Relaxed surfaces of Zr4FeZn3 (P4/mmm)

Miller indices refer to the conventional cell with roughly a = 3.3 Å, c = 13.3 Å. A slab's termination, or an adsorbate's site, needn't be the most stable one. Unless it was free, the lattice is the bulk crystal's, which may come from another functional.

A (104) slab (8 Fe, 24 Zn and 32 Zr atoms), relaxed in RPBE with the first 32 atoms held:
64
Lattice="3.3208 0 0 0 37.7708 0 0 0 22.2777" pbc="T T F"
Zr 0 8.101 9.861
Zn 1.66 10.508 9.906
Zr 0 12.892 9.93
Zr 0 26.986 9.861
Zn 1.66 29.393 9.906
Zr 0 31.777 9.93
Zn 1.66 1.171 10.011
Fe 1.66 5.839 9.959
Zn 1.66 15.282 9.959
Zr 0 17.672 9.988
Zn 1.66 20.056 10.011
Fe 1.66 24.725 9.959
Zn 1.66 34.167 9.959
Zr 0 36.557 9.988
Zr 0 3.578 10.057
Zr 0 22.463 10.057
Zr 0 5.765 12.221
Zr 0 24.65 12.221
Fe 1.66 3.504 12.319
Zn 1.66 8.172 12.267
Zr 0 10.556 12.29
Zn 1.66 12.946 12.319
Zr 0 15.336 12.348
Fe 1.66 22.389 12.319
Zn 1.66 27.057 12.267
Zr 0 29.442 12.29
Zn 1.66 31.832 12.319
Zr 0 34.222 12.348
Zr 0 1.242 12.417
Zn 1.66 17.72 12.371
Zr 0 20.127 12.417
Zn 1.66 36.606 12.371
Zr 0 10.146 7.436
Zr 0 29.031 7.436
Zn 1.66 12.716 7.504
Zn 1.66 17.583 7.455
Zn 1.66 31.602 7.504
Zn 1.66 36.468 7.455
Zn 1.66 3.548 7.602
Zr 0 6.072 7.638
Zr 0 15.19 7.631
Zn 1.66 22.434 7.602
Zr 0 24.958 7.638
Zr 0 34.075 7.631
Zr 0 1.112 7.711
Zr 0 19.997 7.711
Fe 1.66 8.212 7.926
Fe 1.66 27.098 7.926
Fe 1.66 1.13 14.352
Fe 1.66 20.016 14.352
Zr 0 3.27 14.639
Zr 0 8.231 14.566
Zr 0 13.038 14.647
Zr 0 22.156 14.639
Zr 0 27.116 14.566
Zr 0 31.924 14.647
Zn 1.66 5.795 14.676
Zn 1.66 24.68 14.676
Zn 1.66 10.645 14.822
Zn 1.66 15.512 14.774
Zr 0 18.082 14.842
Zn 1.66 29.531 14.822
Zn 1.66 34.397 14.774
Zr 0 36.968 14.842

A (104) slab (8 Fe, 24 Zn and 32 Zr atoms), relaxed in RPBE with the first 32 atoms held:
64
Lattice="3.3208 0 0 0 37.7708 0 0 0 22.2777" pbc="T T F"
Zr 0 10.146 6.186
Zn 1.66 17.583 6.205
Zr 0 29.031 6.186
Zn 1.66 36.468 6.205
Zn 1.66 12.716 6.254
Zn 1.66 31.602 6.254
Zn 1.66 3.548 6.352
Zr 0 6.072 6.388
Zr 0 15.19 6.381
Zn 1.66 22.434 6.352
Zr 0 24.958 6.388
Zr 0 34.075 6.381
Zr 0 1.112 6.461
Zr 0 19.997 6.461
Fe 1.66 8.212 6.676
Fe 1.66 27.098 6.676
Zr 0 8.101 8.611
Zr 0 26.986 8.611
Fe 1.66 5.839 8.709
Zn 1.66 10.508 8.656
Zr 0 12.892 8.68
Zn 1.66 15.282 8.709
Zr 0 17.672 8.738
Fe 1.66 24.725 8.709
Zn 1.66 29.393 8.656
Zr 0 31.777 8.68
Zn 1.66 34.167 8.709
Zr 0 36.557 8.738
Zn 1.66 1.171 8.761
Zr 0 3.578 8.807
Zn 1.66 20.056 8.761
Zr 0 22.463 8.807
Zr 0 1.235 11.033
Zr 0 5.695 11.045
Zn 1.66 8.147 10.979
Zn 1.66 12.989 11.014
Zr 0 20.121 11.033
Zr 0 24.58 11.045
Zn 1.66 27.033 10.979
Zn 1.66 31.874 11.014
Zr 0 10.559 11.09
Zr 0 15.425 11.111
Zr 0 29.445 11.09
Zr 0 34.311 11.111
Fe 1.66 3.51 11.186
Fe 1.66 22.395 11.186
Zn 1.66 17.777 11.312
Zn 1.66 36.663 11.312
Fe 1.66 1.154 13.008
Fe 1.66 20.04 13.008
Zr 0 8.209 13.288
Zr 0 13.166 13.317
Zr 0 27.095 13.288
Zr 0 32.051 13.317
Zr 0 3.188 13.426
Zr 0 22.073 13.426
Zn 1.66 5.755 13.473
Zn 1.66 15.668 13.529
Zn 1.66 24.64 13.473
Zn 1.66 34.553 13.529
Zn 1.66 10.699 13.576
Zn 1.66 29.585 13.576
Zr 0 18.25 13.697
Zr 0 37.136 13.697

A (104) slab with H added as an adsorbate (16 Fe, 1 H, 48 Zn and 64 Zr atoms, net moment 1.5 μB), relaxed in RPBE with the first 64 atoms held:
129
Lattice="6.6415 0 0 0 37.7708 0 0 0 22.2777" pbc="T T F"
Zr 0 10.146 6.186
Zr 3.321 10.146 6.186
Zn 1.66 17.583 6.205
Zn 4.981 17.583 6.205
Zr 0 29.031 6.186
Zr 3.321 29.031 6.186
Zn 1.66 36.468 6.205
Zn 4.981 36.468 6.205
Zn 1.66 12.716 6.254
Zn 4.981 12.716 6.254
Zn 1.66 31.602 6.254
Zn 4.981 31.602 6.254
Zn 1.66 3.548 6.352
Zn 4.981 3.548 6.352
Zr 0 6.072 6.388
Zr 3.321 6.072 6.388
Zr 0 15.19 6.381
Zr 3.321 15.19 6.381
Zn 1.66 22.434 6.352
Zn 4.981 22.434 6.352
Zr 0 24.958 6.388
Zr 3.321 24.958 6.388
Zr 0 34.075 6.381
Zr 3.321 34.075 6.381
Zr 0 1.112 6.461
Zr 3.321 1.112 6.461
Zr 0 19.997 6.461
Zr 3.321 19.997 6.461
Fe 1.66 8.212 6.676
Fe 4.981 8.212 6.676
Fe 1.66 27.098 6.676
Fe 4.981 27.098 6.676
Zr 0 8.101 8.611
Zr 3.321 8.101 8.611
Zr 0 26.986 8.611
Zr 3.321 26.986 8.611
Fe 1.66 5.839 8.709
Fe 4.981 5.839 8.709
Zn 1.66 10.508 8.656
Zn 4.981 10.508 8.656
Zr 0 12.892 8.68
Zr 3.321 12.892 8.68
Zn 1.66 15.282 8.709
Zn 4.981 15.282 8.709
Zr 0 17.672 8.738
Zr 3.321 17.672 8.738
Fe 1.66 24.725 8.709
Fe 4.981 24.725 8.709
Zn 1.66 29.393 8.656
Zn 4.981 29.393 8.656
Zr 0 31.777 8.68
Zr 3.321 31.777 8.68
Zn 1.66 34.167 8.709
Zn 4.981 34.167 8.709
Zr 0 36.557 8.738
Zr 3.321 36.557 8.738
Zn 1.66 1.171 8.761
Zn 4.981 1.171 8.761
Zr 0 3.578 8.807
Zr 3.321 3.578 8.807
Zn 1.66 20.056 8.761
Zn 4.981 20.056 8.761
Zr 0 22.463 8.807
Zr 3.321 22.463 8.807
Zr 0 1.237 11.035
Zr 3.321 1.237 11.035
Zr 0 5.69 11.044
Zr 3.321 5.69 11.044
Zn 1.66 8.143 10.982
Zn 4.981 8.144 10.982
Zn 1.66 12.988 11.013
Zn 4.981 12.988 11.014
Zr 0 20.117 11.035
Zr 3.321 20.117 11.035
Zr 0.004 24.584 11.038
Zr 3.317 24.584 11.038
Zn 4.981 27.036 10.985
Zn 1.66 27.051 11.014
Zn 1.66 31.88 11.011
Zn 4.981 31.897 10.985
Zr 0 10.557 11.089
Zr 3.321 10.557 11.089
Zr 0 15.421 11.113
Zr 3.321 15.421 11.113
Zr 3.331 29.449 11.086
Zr 6.631 29.449 11.086
Zr 0.002 34.317 11.116
Zr 3.319 34.317 11.116
Fe 1.66 3.509 11.189
Fe 4.981 3.508 11.188
Fe 1.66 22.396 11.186
Fe 4.981 22.397 11.187
Zn 1.66 17.773 11.311
Zn 4.981 17.773 11.31
Zn 1.66 36.666 11.301
Zn 4.981 36.664 11.3
Fe 1.66 1.147 13.006
Fe 4.981 1.147 13.007
Fe 1.66 20.036 13.005
Fe 4.981 20.037 13.005
Zr 0 8.201 13.291
Zr 3.321 8.201 13.291
Zr 0 13.149 13.318
Zr 3.32 13.149 13.318
Zr 3.369 27.053 13.331
Zr 6.593 27.053 13.331
Zr 3.349 31.981 13.298
Zr 6.613 31.981 13.298
Zr 0 3.181 13.429
Zr 3.321 3.181 13.429
Zr 0.002 22.066 13.427
Zr 3.319 22.066 13.427
Zn 1.66 24.636 13.446
Zn 1.66 5.746 13.473
Zn 4.981 5.747 13.474
Zn 1.66 15.652 13.531
Zn 4.981 15.653 13.532
Zn 4.981 24.594 13.464
Zn 1.66 34.496 13.528
Zn 4.981 34.509 13.531
Zn 1.66 10.687 13.576
Zn 4.981 10.687 13.575
Zn 1.66 29.524 13.554
Zn 4.981 29.581 13.621
Zr 0 18.242 13.694
Zr 3.321 18.242 13.694
Zr 3.323 37.117 13.682
Zr 6.639 37.117 13.682
H 4.981 27.753 14.422

A (104) slab with H added as an adsorbate (16 Fe, 1 H, 48 Zn and 64 Zr atoms), relaxed in RPBE with the first 64 atoms held:
129
Lattice="6.6415 0 0 0 37.7708 0 0 0 22.2777" pbc="T T F"
Zr 0 10.146 6.186
Zr 3.321 10.146 6.186
Zn 1.66 17.583 6.205
Zn 4.981 17.583 6.205
Zr 0 29.031 6.186
Zr 3.321 29.031 6.186
Zn 1.66 36.468 6.205
Zn 4.981 36.468 6.205
Zn 1.66 12.716 6.254
Zn 4.981 12.716 6.254
Zn 1.66 31.602 6.254
Zn 4.981 31.602 6.254
Zn 1.66 3.548 6.352
Zn 4.981 3.548 6.352
Zr 0 6.072 6.388
Zr 3.321 6.072 6.388
Zr 0 15.19 6.381
Zr 3.321 15.19 6.381
Zn 1.66 22.434 6.352
Zn 4.981 22.434 6.352
Zr 0 24.958 6.388
Zr 3.321 24.958 6.388
Zr 0 34.075 6.381
Zr 3.321 34.075 6.381
Zr 0 1.112 6.461
Zr 3.321 1.112 6.461
Zr 0 19.997 6.461
Zr 3.321 19.997 6.461
Fe 1.66 8.212 6.676
Fe 4.981 8.212 6.676
Fe 1.66 27.098 6.676
Fe 4.981 27.098 6.676
Zr 0 8.101 8.611
Zr 3.321 8.101 8.611
Zr 0 26.986 8.611
Zr 3.321 26.986 8.611
Fe 1.66 5.839 8.709
Fe 4.981 5.839 8.709
Zn 1.66 10.508 8.656
Zn 4.981 10.508 8.656
Zr 0 12.892 8.68
Zr 3.321 12.892 8.68
Zn 1.66 15.282 8.709
Zn 4.981 15.282 8.709
Zr 0 17.672 8.738
Zr 3.321 17.672 8.738
Fe 1.66 24.725 8.709
Fe 4.981 24.725 8.709
Zn 1.66 29.393 8.656
Zn 4.981 29.393 8.656
Zr 0 31.777 8.68
Zr 3.321 31.777 8.68
Zn 1.66 34.167 8.709
Zn 4.981 34.167 8.709
Zr 0 36.557 8.738
Zr 3.321 36.557 8.738
Zn 1.66 1.171 8.761
Zn 4.981 1.171 8.761
Zr 0 3.578 8.807
Zr 3.321 3.578 8.807
Zn 1.66 20.056 8.761
Zn 4.981 20.056 8.761
Zr 0 22.463 8.807
Zr 3.321 22.463 8.807
Zr 0 1.229 11.044
Zr 3.321 1.227 11.044
Zr 3.321 5.704 11.039
Zr 6.64 5.703 11.039
Zn 1.66 8.156 10.983
Zn 4.981 8.154 10.987
Zn 1.66 12.996 11.014
Zn 4.982 12.996 11.014
Zr 0 20.118 11.034
Zr 3.321 20.121 11.035
Zr 0 24.578 11.043
Zr 3.321 24.576 11.044
Zn 1.661 27.031 10.983
Zn 4.98 27.031 10.982
Zn 1.661 31.877 11.013
Zn 4.981 31.878 11.014
Zr 0.001 10.566 11.086
Zr 3.32 10.566 11.086
Zr 0 15.43 11.113
Zr 3.321 15.427 11.112
Zr 0 29.444 11.087
Zr 3.321 29.445 11.087
Zr 0.002 34.309 11.114
Zr 3.319 34.311 11.115
Fe 1.661 3.504 11.226
Fe 4.98 3.523 11.165
Fe 1.659 22.394 11.18
Fe 4.983 22.394 11.18
Zn 1.662 17.779 11.317
Zn 4.979 17.779 11.317
Zn 1.659 36.666 11.305
Zn 4.983 36.655 11.278
Fe 4.981 1.136 12.99
Fe 1.66 20.045 13.005
Fe 4.981 20.045 13.005
Fe 1.66 1.1 13.107
Zr 0.004 8.227 13.294
Zr 3.316 8.227 13.294
Zr 0 13.167 13.32
Zr 3.32 13.166 13.319
Zr 0 27.083 13.292
Zr 3.321 27.084 13.293
Zr 0.001 32.015 13.322
Zr 3.32 32.015 13.322
Zr 3.336 3.227 13.39
Zr 6.627 3.227 13.392
Zr 0 22.072 13.427
Zr 3.321 22.071 13.428
Zn 1.659 5.77 13.474
Zn 4.981 5.768 13.457
Zn 1.66 15.67 13.531
Zn 4.981 15.67 13.531
Zn 1.661 24.634 13.474
Zn 4.98 24.634 13.474
Zn 1.661 34.504 13.538
Zn 4.981 34.494 13.538
Zn 1.661 10.712 13.577
Zn 4.98 10.707 13.571
Zn 1.66 29.56 13.579
Zn 4.982 29.562 13.577
Zr 0 18.255 13.702
Zr 3.32 18.257 13.704
Zr 3.335 37.077 13.666
Zr 6.63 37.08 13.668
H 1.661 2.189 14.382

A (104) slab with H added as an adsorbate (16 Fe, 1 H, 48 Zn and 64 Zr atoms, net moment 0.1 μB), relaxed in RPBE with the first 64 atoms held:
129
Lattice="6.6415 0 0 0 37.7708 0 0 0 22.2777" pbc="T T F"
Zr 0 10.146 6.186
Zr 3.321 10.146 6.186
Zn 1.66 17.583 6.205
Zn 4.981 17.583 6.205
Zr 0 29.031 6.186
Zr 3.321 29.031 6.186
Zn 1.66 36.468 6.205
Zn 4.981 36.468 6.205
Zn 1.66 12.716 6.254
Zn 4.981 12.716 6.254
Zn 1.66 31.602 6.254
Zn 4.981 31.602 6.254
Zn 1.66 3.548 6.352
Zn 4.981 3.548 6.352
Zr 0 6.072 6.388
Zr 3.321 6.072 6.388
Zr 0 15.19 6.381
Zr 3.321 15.19 6.381
Zn 1.66 22.434 6.352
Zn 4.981 22.434 6.352
Zr 0 24.958 6.388
Zr 3.321 24.958 6.388
Zr 0 34.075 6.381
Zr 3.321 34.075 6.381
Zr 0 1.112 6.461
Zr 3.321 1.112 6.461
Zr 0 19.997 6.461
Zr 3.321 19.997 6.461
Fe 1.66 8.212 6.676
Fe 4.981 8.212 6.676
Fe 1.66 27.098 6.676
Fe 4.981 27.098 6.676
Zr 0 8.101 8.611
Zr 3.321 8.101 8.611
Zr 0 26.986 8.611
Zr 3.321 26.986 8.611
Fe 1.66 5.839 8.709
Fe 4.981 5.839 8.709
Zn 1.66 10.508 8.656
Zn 4.981 10.508 8.656
Zr 0 12.892 8.68
Zr 3.321 12.892 8.68
Zn 1.66 15.282 8.709
Zn 4.981 15.282 8.709
Zr 0 17.672 8.738
Zr 3.321 17.672 8.738
Fe 1.66 24.725 8.709
Fe 4.981 24.725 8.709
Zn 1.66 29.393 8.656
Zn 4.981 29.393 8.656
Zr 0 31.777 8.68
Zr 3.321 31.777 8.68
Zn 1.66 34.167 8.709
Zn 4.981 34.167 8.709
Zr 0 36.557 8.738
Zr 3.321 36.557 8.738
Zn 1.66 1.171 8.761
Zn 4.981 1.171 8.761
Zr 0 3.578 8.807
Zr 3.321 3.578 8.807
Zn 1.66 20.056 8.761
Zn 4.981 20.056 8.761
Zr 0 22.463 8.807
Zr 3.321 22.463 8.807
Zr 3.33 1.234 11.043
Zr 6.633 1.234 11.043
Zn 4.981 8.146 10.979
Zn 1.66 8.163 10.962
Zn 1.66 13.002 11.014
Zn 4.981 13.004 11.013
Zr 0 20.121 11.035
Zr 3.321 20.121 11.035
Zr 0 24.577 11.043
Zr 3.321 24.577 11.043
Zn 1.66 27.03 10.982
Zn 4.981 27.03 10.982
Zn 1.66 31.872 11.014
Zn 4.981 31.873 11.013
Fe 4.981 3.506 11.144
Zr 0.019 5.7 11.059
Zr 3.302 5.7 11.059
Zr 3.323 10.575 11.085
Zr 6.639 10.575 11.085
Zr 0 15.431 11.112
Zr 3.321 15.431 11.112
Zr 0 29.443 11.087
Zr 3.321 29.443 11.087
Zr -0.001 34.303 11.115
Zr 3.321 34.303 11.115
Fe 1.66 3.52 11.219
Fe 1.66 22.394 11.18
Fe 4.981 22.394 11.18
Zn 1.66 17.781 11.32
Zn 4.981 17.781 11.32
Zn 1.66 36.66 11.3
Zn 4.981 36.653 11.295
Fe 1.66 1.139 12.985
Fe 4.981 1.097 13.007
Fe 1.66 20.048 13.007
Fe 4.981 20.048 13.007
Zr 0.024 8.22 13.27
Zr 3.297 8.22 13.27
Zr 0 13.171 13.318
Zr 3.321 13.171 13.318
Zr 0 27.082 13.292
Zr 3.321 27.082 13.292
Zr 3.324 32.012 13.322
Zr 6.638 32.012 13.322
Zr 0.062 3.215 13.431
Zr 3.259 3.215 13.431
Zn 4.981 5.772 13.444
Zr 0 22.073 13.429
Zr 3.321 22.073 13.429
Zn 1.66 15.674 13.532
Zn 4.981 15.674 13.532
Zn 1.66 24.633 13.475
Zn 4.981 24.633 13.475
Zn 1.66 34.503 13.523
Zn 4.981 34.512 13.538
Zn 1.66 5.78 13.572
Zn 1.66 10.708 13.566
Zn 4.981 10.702 13.567
Zn 1.66 29.56 13.578
Zn 4.981 29.559 13.58
Zr 0 18.26 13.705
Zr 3.321 18.26 13.705
Zr 3.328 37.104 13.678
Zr 6.634 37.104 13.678
H 1.66 4.104 14.549
